Relaxed surfaces of Y2RhGa (Fm-3m)

Miller indices refer to the conventional cell with roughly a = 7.0 Å. A slab's termination, or an adsorbate's site, needn't be the most stable one. Unless it was free, the lattice is the bulk crystal's, which may come from another functional.

A (311) slab (14 Ga, 14 Rh and 28 Y atoms), relaxed in r2SCAN+rVV10 with the first 22 atoms held:
56
Lattice="8.5371 0 0 2.8457 9.4381 0 0 0 30.0118" pbc="T T F"
Y 8.537 2.574 12.379
Y 9.96 7.293 12.379
Rh 5.691 3.432 12.904
Rh 7.114 8.151 12.904
Y 2.846 4.29 13.43
Y 4.269 9.009 13.43
Ga 7.114 0.429 13.955
Ga 8.537 5.148 13.955
Y 4.269 1.287 14.48
Y 5.691 6.006 14.48
Rh 1.423 2.145 15.006
Rh 2.846 6.864 15.006
Y 7.114 3.003 15.531
Y 8.537 7.722 15.531
Ga 4.269 3.861 16.057
Ga 5.691 8.58 16.057
Y 0 0 16.582
Y 1.423 4.719 16.582
Rh 5.691 0.858 17.108
Rh 7.114 5.577 17.108
Y 2.846 1.716 17.633
Y 4.269 6.435 17.633
Ga 5.43 3.447 7.863
Y 7.885 5.353 8.079
Y 6.684 0.578 8.189
Y 2.774 6.732 9.011
Y 1.391 2.265 9.066
Rh 5.384 5.747 9.14
Rh 4.173 1.611 9.178
Ga 8.662 7.678 9.677
Ga 7.145 3.044 9.825
Y 5.736 8.568 9.752
Rh 9.515 4.792 10.336
Rh 8.451 0.024 10.445
Y 4.082 3.898 10.541
Y 5.677 0.823 11.384
Y 7.054 5.64 11.4
Ga 2.777 1.458 11.614
Ga 4.299 6.701 11.59
Ga 8.606 2.832 18.397
Ga 9.929 7.027 18.421
Y 5.706 3.467 18.628
Y 7.174 8.088 18.611
Y 7.301 0.392 19.471
Rh 2.932 4.266 19.567
Rh 4.714 8.936 19.676
Ga 4.238 1.246 20.186
Y 8.492 5.16 20.26
Ga 5.566 6.05 20.335
Rh 7.209 2.679 20.834
Y 1.454 2.025 20.946
Rh 8.844 7.981 20.872
Y 2.917 6.996 21.001
Y 4.699 3.713 21.822
Y 6.344 8.375 21.932
Ga 5.953 0.843 22.149

A (110) slab (6 Ga, 6 Rh and 12 Y atoms), relaxed in r2SCAN+rVV10 with the first 8 atoms held:
24
Lattice="4.9289 0 0 0 6.9705 0 0 0 27.6222" pbc="T T F"
Rh 0 0 12.579
Y 2.464 1.743 12.579
Ga 0 3.485 12.579
Y 2.464 5.228 12.579
Ga 2.464 0 15.043
Y 0 1.743 15.043
Rh 2.464 3.485 15.043
Y 0 5.228 15.043
Y 2.464 1.716 7.524
Y 2.464 5.255 7.524
Ga 0 3.485 7.595
Rh 0 0 8.068
Rh 2.464 3.485 9.79
Ga 2.464 0 9.928
Y 0 1.762 10.128
Y 0 5.209 10.128
Y 2.464 1.724 17.494
Y 2.464 5.247 17.494
Ga 0 3.485 17.695
Rh 0 0 17.832
Rh 2.464 3.485 19.554
Ga 2.464 0 20.027
Y 0 1.769 20.099
Y 0 5.201 20.099

A (331) slab (14 Ga, 14 Rh and 28 Y atoms), relaxed in r2SCAN+rVV10 with the first 22 atoms held:
56
Lattice="9.8578 0 0 2.4644 10.7422 0 0 0 26.494" pbc="T T F"
Y 2.464 9.611 11.248
Y 7.393 9.611 11.248
Rh 4.929 7.915 11.648
Rh 9.858 7.915 11.648
Y 2.464 6.219 12.048
Y 7.393 6.219 12.048
Ga 4.929 4.523 12.447
Ga 9.858 4.523 12.447
Y 2.464 2.827 12.847
Y 7.393 2.827 12.847
Rh 4.929 1.131 13.247
Rh 9.858 1.131 13.247
Y 4.929 10.177 13.647
Y 9.858 10.177 13.647
Ga 2.464 8.481 14.047
Ga 7.393 8.481 14.047
Y 4.929 6.785 14.446
Y 9.858 6.785 14.446
Rh 2.464 5.088 14.846
Rh 7.393 5.088 14.846
Y 4.929 3.392 15.246
Y 9.858 3.392 15.246
Ga 5.1 1.437 7.309
Y 2.22 2.173 8.132
Y 7.858 2.212 8.11
Y 4.58 9.13 8.508
Y 9.906 9.222 8.724
Rh 6.93 10.519 8.847
Rh 9.811 0.317 8.883
Ga 7.243 7.689 8.977
Ga 2.366 7.114 9.185
Y 5.026 5.594 9.539
Y 9.656 5.63 9.567
Rh 2.457 4.066 10.185
Rh 7.431 3.864 10.309
Y 4.916 2.267 10.392
Ga 2.49 0.467 10.589
Ga 7.479 0.677 10.686
Y 9.957 2.319 10.654
Ga 7.307 1.585 15.808
Y 7.294 10.685 15.84
Ga 2.439 1.795 15.905
Y 2.477 10.737 16.102
Rh 9.82 9.139 16.185
Rh 4.936 8.937 16.309
Y 7.595 7.374 16.927
Y 2.367 7.409 16.955
Ga 5.028 5.889 17.309
Ga 10.008 5.315 17.517
Rh 4.976 1.944 17.611
Rh 10.321 2.485 17.647
Y 7.345 3.781 17.77
Y 2.814 3.874 17.986
Y 6.928 0.05 18.384
Y 2.709 0.089 18.362
Ga 9.687 0.825 19.185

A (531) slab (18 Ga, 18 Rh and 36 Y atoms), relaxed in r2SCAN+rVV10 with the first 26 atoms held:
72
Lattice="8.5371 0 0 2.8457 16.8353 0 0 0 25.904" pbc="T T F"
Rh 7.114 3.127 11.185
Rh 8.537 11.544 11.185
Y 1.423 4.089 11.479
Y 2.846 12.506 11.479
Ga 4.269 5.051 11.774
Ga 5.691 13.468 11.774
Y 7.114 6.013 12.068
Y 8.537 14.43 12.068
Rh 1.423 6.975 12.363
Rh 2.846 15.392 12.363
Y 4.269 7.937 12.657
Y 5.691 16.354 12.657
Ga 5.691 0.481 12.952
Ga 7.114 8.899 12.952
Y 8.537 1.443 13.247
Y 9.96 9.861 13.247
Rh 2.846 2.405 13.541
Rh 4.269 10.823 13.541
Y 5.691 3.367 13.836
Y 7.114 11.785 13.836
Ga 8.537 4.329 14.13
Ga 9.96 12.747 14.13
Y 2.846 5.291 14.425
Y 4.269 13.709 14.425
Rh 5.691 6.253 14.719
Rh 7.114 14.671 14.719
Y 3.166 0.852 8.045
Y 5.034 9.243 8.13
Rh 0.414 0.362 8.22
Ga 5.898 2.11 8.33
Y 8.782 3.04 8.444
Y 10.324 11.498 8.4
Ga 7.489 10.759 8.546
Y 5.622 4.927 9.03
Y 7.044 13.519 8.976
Rh 2.97 3.667 9.216
Rh 4.41 11.919 9.179
Ga 8.396 5.843 9.336
Ga 9.835 14.227 9.329
Y 2.772 6.645 9.687
Y 4.174 15.07 9.668
Rh 5.53 7.589 10.191
Rh 6.97 16.102 10.185
Y 7.099 0.247 10.258
Y 8.549 8.677 10.262
Ga 3 9.574 10.291
Ga 1.461 1.147 10.425
Y 4.31 2.167 10.962
Y 5.773 10.607 11.018
Y 8.495 7.212 14.942
Y 9.879 15.608 14.886
Ga 2.807 8.232 15.479
Y 4.257 0.703 15.642
Y 5.707 9.133 15.646
Ga 4.114 16.641 15.613
Rh 7.276 1.791 15.713
Rh 8.681 10.113 15.719
Y 1.496 2.735 16.217
Y 2.94 11.145 16.236
Ga 4.41 3.537 16.568
Ga 5.817 11.988 16.575
Rh 1.299 5.712 16.688
Rh 2.705 14.296 16.725
Y 7.183 4.453 16.874
Y 8.608 12.696 16.928
Ga 8.162 15.456 17.358
Y 4.024 6.339 17.46
Y 5.327 14.717 17.504
Ga 6.908 7.27 17.574
Rh 3.854 9.017 17.684
Y 7.771 0.137 17.774
Y 9.64 8.528 17.859

A (531) slab (9 Ga, 9 Rh and 18 Y atoms), relaxed in r2SCAN+rVV10 with the first 14 atoms held:
36
Lattice="8.5371 0 0 -1.4228 8.4177 0 0 0 25.6095" pbc="T T F"
Y 5.691 3.848 10.89
Rh 4.269 6.494 11.185
Y 4.269 0.722 11.479
Ga 2.846 3.367 11.774
Y 1.423 6.013 12.068
Rh 1.423 0.241 12.363
Y 0 2.886 12.657
Ga 7.114 5.532 12.952
Y 5.691 8.177 13.247
Rh 5.691 2.405 13.541
Y 4.269 5.051 13.836
Ga 2.846 7.696 14.13
Y 2.846 1.924 14.425
Rh 1.423 4.57 14.719
Y 7.223 2.97 8.034
Rh 8.13 0.326 8.217
Ga 5.464 5.442 8.301
Y 4.089 8.131 8.432
Y 2.722 4.704 9.013
Rh 4.49 2.294 9.157
Ga 1.394 7.291 9.308
Y 1.528 1.6 9.672
Rh 0.111 4.198 10.172
Y 7.105 6.932 10.256
Ga 7.17 1.221 10.415
Y 0.041 7.154 14.885
Ga -0.032 1.307 15.588
Y 7.11 4.1 15.652
Rh 5.641 6.929 15.713
Y 5.599 1.023 16.216
Ga 4.287 3.698 16.554
Rh 2.625 0.294 16.713
Y 3.116 6.35 16.914
Ga 0.454 5.495 17.366
Y 1.666 2.815 17.486
Y 7.178 7.73 17.796

A (221) slab (18 Ga, 18 Rh and 36 Y atoms), relaxed in r2SCAN+rVV10 with the first 28 atoms held:
72
Lattice="9.8578 0 0 0 14.7866 0 0 0 25.7557" pbc="T T F"
Ga 2.464 0.821 11.135
Ga 7.393 0.821 11.135
Rh 0 8.215 11.135
Rh 4.929 8.215 11.135
Y 2.464 6.572 11.716
Y 7.393 6.572 11.716
Y 0 13.965 11.716
Y 4.929 13.965 11.716
Ga 0 4.929 12.297
Ga 4.929 4.929 12.297
Rh 2.464 12.322 12.297
Rh 7.393 12.322 12.297
Y 2.464 3.286 12.878
Y 7.393 3.286 12.878
Y 0 10.679 12.878
Y 4.929 10.679 12.878
Rh 0 1.643 13.459
Rh 4.929 1.643 13.459
Ga 2.464 9.036 13.459
Ga 7.393 9.036 13.459
Y 2.464 0 14.04
Y 7.393 0 14.04
Y 0 7.393 14.04
Y 4.929 7.393 14.04
Rh 2.464 5.75 14.62
Rh 7.393 5.75 14.62
Ga 0 13.144 14.62
Ga 4.929 13.144 14.62
Ga 4.395 0.756 7.465
Rh 2.229 10.228 8.178
Y 7.553 1.935 8.345
Y 1.966 2.171 8.269
Y 9.734 9.051 8.366
Y 4.965 9.187 8.417
Ga 2.433 7.639 8.713
Ga 7.308 7.306 8.81
Y 7.842 13.212 9.042
Y 2.54 13.383 9.033
Rh 0.133 0.339 9.175
Rh 5.669 14.715 9.226
Y 0.033 5.649 9.337
Y 4.813 5.65 9.308
Ga 5.21 11.9 9.606
Ga 0.314 11.571 9.754
Rh 2.408 4.112 10.234
Rh 7.329 4.158 10.157
Y 4.911 2.447 10.503
Y 7.423 9.999 10.624
Y 2.611 9.985 10.672
Y 9.811 2.525 10.757
Y 7.352 11.445 15.002
Y 4.967 3.941 15.13
Y 0.145 3.998 15.083
Y 2.445 11.511 15.247
Rh 9.805 9.838 15.531
Rh 4.87 9.817 15.59
Ga 7.729 2.377 16
Ga 2.755 2.055 16.161
Y 2.371 8.306 16.445
Y 7.417 8.318 16.418
Rh 3.199 14.031 16.533
Rh 7.553 13.63 16.576
Y 0.106 0.57 16.724
Y 5.377 0.744 16.718
Ga 4.86 6.629 16.936
Ga 9.85 6.335 17.055
Y 2.517 4.762 17.347
Y 7.286 4.906 17.375
Y 5.093 12.027 17.415
Y 9.367 11.789 17.487
Rh 9.65 3.739 17.575
Ga 1.957 13.181 18.303
